Relaxed crystal structures

KOs2O6 (P-31m), relaxed in LDA:
{"group": "P-31m", "cell": {"a": 5.261, "c": 5.387}, "sites": [["K", "1a", 0, 0, 0], ["Os", "2d", "1/3", "2/3", 0.5], ["O", "6k", 0.3899, 0, 0.3142]]}

KPt2O6 (P-31m), relaxed in r2SCAN:
{"group": "P-31m", "cell": {"a": 5.214, "c": 5.969}, "sites": [["K", "1a", 0, 0, 0], ["Pt", "2d", "1/3", "2/3", 0.5], ["O", "6k", 0.3719, 0, 0.3214]]}

Bi2O2(SO4) (C2/c), relaxed in LDA:
{"group": "C2/c", "cell": {"a": 14.073, "b": 4.155, "c": 8.052, "beta": 106.67}, "sites": [["Bi", "8f", 0.1669, 0.5001, 0.0832], ["S", "4e", 0, 0.0482, 0.25], ["O", "8f", 0.2468, 0.9792, 0.1221], ["O", "8f", 0.995, 0.2556, 0.0984], ["O", "8f", 0.0912, 0.851, 0.2884]]}

Lu2O2(SO4) (C2/c), relaxed in r2SCAN:
{"group": "C2/c", "cell": {"a": 13.086, "b": 4.11, "c": 7.904, "beta": 108.33}, "sites": [["Lu", "8f", 0.173, 0.4892, 0.0848], ["S", "4e", 0, 0.0559, 0.25], ["O", "8f", 0.2447, 0.9781, 0.1231], ["O", "8f", 1.0002, 0.2708, 0.0986], ["O", "8f", 0.0969, 0.8534, 0.3007]]}

KOs2O6 (P-31m), relaxed in r2SCAN:
{"group": "P-31m", "cell": {"a": 5.283, "c": 5.716}, "sites": [["K", "1a", 0, 0, 0], ["Os", "2d", "1/3", "2/3", 0.5], ["O", "6k", 0.3904, 0, 0.3201]]}
